Relaxed point defects in Bi2Se3 (Pnma)

Each is one defect in a periodic cell, named by the atoms that it adds and removes. Nearby atoms may have rearranged, and its site needn't be the most stable one. Unless it was free, the lattice is the bulk crystal's, which may come from another functional.

One interstitial H atom (Bi24HSe36, charge +1), loosely relaxed in r2SCAN+rVV10:
61
Lattice="0 0 11.541 11.9626 0 0 0 12.3618 0" pbc="T T T"
Bi 7.871 3.142 0.363
Bi 7.864 11.289 0.371
Bi 7.886 7.213 0.527
Se 1.526 3.076 0.6
Se 1.5 7.178 0.608
Se 1.523 11.277 0.606
Se 5.372 3.113 1.5
Se 5.369 11.331 1.514
Se 5.349 7.207 1.555
Bi 0.239 1.007 1.976
Bi 0.152 5.129 1.964
Bi 0.147 9.249 1.964
Se 8.618 1.031 2.209
Se 8.59 5.125 2.3
Se 8.582 9.29 2.308
Se 2.609 1.028 3.505
Bi 6.267 1.07 3.548
Se 2.565 5.155 3.494
Se 2.564 9.26 3.494
Bi 6.156 5.158 3.827
Bi 6.147 9.325 3.832
Se 11.298 3.076 4.215
Se 11.311 7.206 4.235
Se 11.299 11.338 4.211
Se 7.433 3.078 5.176
Se 7.475 7.244 5.16
Se 7.394 11.423 5.192
Bi 1.819 3.114 5.3
Bi 1.843 7.205 5.338
Bi 1.822 11.297 5.301
Bi 10.074 1.037 6.207
Bi 10.092 5.167 6.198
Bi 10.087 9.274 6.197
Se 4.483 5.111 6.386
Se 4.478 9.232 6.394
Se 4.518 0.968 6.464
Se 0.611 1.034 7.316
Se 0.628 5.151 7.297
Se 0.625 9.279 7.293
H 3.397 1.079 7.439
Bi 5.793 7.178 7.707
Bi 5.863 3.157 7.853
Bi 5.841 11.194 7.883
Se 9.378 3.098 8.039
Se 9.391 7.216 8.034
Se 9.381 11.33 8.041
Se 3.408 3.115 9.283
Se 3.379 7.214 9.265
Se 3.398 11.294 9.308
Bi 11.79 3.108 9.562
Bi 11.797 7.232 9.551
Bi 11.79 11.354 9.565
Se 6.635 1.018 10.002
Se 6.622 5.157 9.998
Se 6.619 9.234 10.023
Se 10.463 1.061 10.938
Se 10.452 5.188 10.926
Se 10.45 9.298 10.927
Bi 4.133 1.028 11.126
Bi 4.106 5.185 11.122
Bi 4.105 9.219 11.147

One interstitial H atom (Bi24HSe36, charge -1), loosely relaxed in r2SCAN+rVV10:
61
Lattice="0 0 11.541 11.9626 0 0 0 12.3618 0" pbc="T T T"
Bi 7.917 3.115 0.549
Se 1.527 7.283 0.532
Bi 7.817 7.25 0.469
Bi 7.82 11.336 0.479
Se 1.53 3.07 0.555
Se 1.48 11.316 0.606
H 10.538 3.179 1.39
Se 5.369 3.091 1.574
Se 5.311 7.235 1.572
Se 5.326 11.337 1.589
Bi 11.567 4.744 1.759
Bi 0.139 1.043 1.863
Bi 0.147 9.208 1.872
Se 8.575 1.004 2.339
Se 8.517 5.213 2.332
Se 8.573 9.279 2.323
Se 2.584 1.058 3.467
Se 2.63 5.157 3.461
Se 2.575 9.278 3.476
Bi 6.135 1.041 3.843
Bi 5.952 5.174 3.922
Bi 6.145 9.304 3.861
Se 11.325 7.208 4.245
Se 11.33 11.37 4.227
Se 11.376 3.085 4.317
Se 7.444 3.15 5.17
Se 7.44 7.224 5.181
Se 7.467 11.366 5.216
Bi 1.96 3.153 5.273
Bi 1.891 7.174 5.252
Bi 1.871 11.338 5.278
Bi 10.146 9.246 6.131
Bi 10.125 1.009 6.175
Bi 10.145 5.18 6.188
Se 4.482 1.001 6.428
Se 4.487 9.218 6.434
Se 4.512 5.124 6.49
Se 0.642 1.033 7.331
Se 0.674 5.169 7.317
Se 0.664 9.308 7.266
Bi 5.845 3.036 7.795
Bi 5.894 7.222 7.828
Bi 5.769 11.292 7.831
Se 9.398 3.094 8.014
Se 9.425 7.249 8.013
Se 9.396 11.319 8.017
Se 3.416 3.083 9.3
Se 3.442 7.178 9.275
Se 3.363 11.329 9.309
Bi 11.815 3.08 9.461
Bi 11.779 11.346 9.484
Bi 11.893 7.316 9.573
Se 6.635 1.015 10.045
Se 6.648 5.133 10.052
Se 6.582 9.277 10.052
Se 10.424 5.257 10.761
Se 10.457 1.043 10.883
Se 10.421 9.3 10.92
Bi 4.136 1.003 11.16
Bi 4.144 5.114 11.156
Bi 4.014 9.179 11.168
